Crystal record: MnFe3C4 (Pmm2)

MnFe3C4 was built from MnFe3B4 (Pmm2; itself a constructed crystal) by replacing B by C.

Method
We optimised the atoms and lattice with plane-wave PBEsol in VASP, keeping the symmetry. We then ran the hybrid HSE06 (our DFT code) on the result. For comparison we relaxed it with the machine-learned potential PET-OMat-S.

Computing times, on virtual CPUs of a shared AMD EPYC server
Method | k-points | One run
PBEsol (VASP) | 12×12×5 | not given
r2SCAN (our DFT code) | 12×12×5 | 56 s on 1 CPU
mBEEF (VASP) | 12×12×5 | not given
HSE06 (our DFT code) | 10×10×4 | 2.2 min on 2 CPUs
HISS (our DFT code) | 10×10×4 | 2.1 min on 2 CPUs
PET-OMat-S | n/a | under 1 s on 1 CPU
PBEsol+DMFT (w2dynamics) | 14×10×6 | not given
One run is the wall time to compute the 8-atom cell from scratch, at fixed geometry with those k-points, plus any analysis of its bands, orbitals and charges, which differs between methods. DMFT's k-points and times are for primitive cells, which can have fewer atoms, and one run covers its bands and all the iterations of its loop.

The cell's proportions changed by 29% as it relaxed. A machine-learned potential finds that this structure, once disturbed, distorts and gains at least 281 meV per atom. The properties listed below are for a state with no moment on Fe or Mn. The formation energy's elemental references include diamond-cubic C and antiferromagnetic fcc Mn. HSE06 tends to make a metal's bands too wide and its moments too large, so a GGA is often nearer to measurement. The density of states is a broadened average over interpolated bands, and can be 20% or more from the value at the Fermi level itself.

Properties
Property | PBEsol | HSE06 | PET-OMat-S
Formation energy (eV/atom) | 0.492 | n/a | 0.588
Volume per atom (Å³) | 7.52 | n/a | 7.84
Density of states at E_F (states/eV per atom) | 0.59 | 0.22 | n/a
Highest phonon at Γ (cm⁻¹) | n/a | n/a | 691

It has no band gap in PBEsol, and the states at the Fermi level are mainly Fe d and Mn d. It has none in HSE06 or HISS either. r2SCAN in our DFT code disagrees on the formation energy, giving 0.855 eV/atom. Dynamical mean-field theory (PBEsol+DMFT in w2dynamics; U = 6.6 eV and J = 0.82 eV on Fe d; U = 6 eV and J = 0.76 eV on Mn d) describes the paramagnet at 600 K. Such results depend on U and J. The paramagnet is a Fermi liquid. It has a mass enhancement of 1.4 and no large unscreened d moment.

Stability
At 0 K, PBEsol in our DFT code finds it unstable, with imaginary vibration at the zone centre (down to 339i cm⁻¹). In PBEsol it is unstable against its elements.

Structure
data_MnFe3C4
_symmetry_space_group_name_H-M 'Pmm2'
_symmetry_Int_Tables_number 25
_cell_length_a 2.693
_cell_length_b 3.375
_cell_length_c 6.615
_cell_angle_alpha 90
_cell_angle_beta 90
_cell_angle_gamma 90
loop_
_atom_site_label
_atom_site_fract_x
_atom_site_fract_y
_atom_site_fract_z
C1 0 0 0.2718
C2 0.5 0 0.7715
C3 0 0.5 0.4339
C4 0.5 0.5 0.9355
Mn1 0 0 0.9839
Fe1 0.5 0 0.4845
Fe2 0 0.5 0.7194
Fe3 0.5 0.5 0.2236